Relaxed surfaces of Sr2NiO4 (I4/mmm)

Miller indices refer to the conventional cell with roughly a = 3.8 Å, c = 12.3 Å. A slab's termination, or an adsorbate's site, needn't be the most stable one. Unless it was free, the lattice is the bulk crystal's, which may come from another functional.

A (001) slab (2 Ni, 8 O and 4 Sr atoms), relaxed in r2SCAN:
14
Lattice="3.7947 0 0 0 3.7947 0 0 0 25.4024" pbc="T T F"
O 0 0 7.717
Sr 1.897 1.897 7.891
Ni 0 0 9.625
O 1.897 0 9.586
O 0 1.897 9.586
Sr 1.897 1.897 11.366
O 0 0 11.535
O 1.897 1.897 13.867
Sr 0 0 14.037
O 1.897 0 15.816
O 0 1.897 15.816
Ni 1.897 1.897 15.777
Sr 0 0 17.511
O 1.897 1.897 17.686
